Relaxed structures: Mg2PbPBr3

In Mg2PbPBr3, every P atom was replaced by As, Sb or Bi. Each began in the structure of Mg2PbPBr3, and the atoms and the lattice relaxed within its symmetry.

Mg2PbAsBr3 (P4/mmm), held on the lattice of Mg2PbPBr3, relaxed in LDA (VASP):
{"group": "P4/mmm", "cell": {"a": 5.613, "c": 5.641}, "sites": [["As", "1c", 0.5, 0.5, 0], ["Br", "1a", 0, 0, 0], ["Br", "2e", 0, 0.5, 0.5], ["Mg", "2f", 0, 0.5, 0], ["Pb", "1d", 0.5, 0.5, 0.5]]}
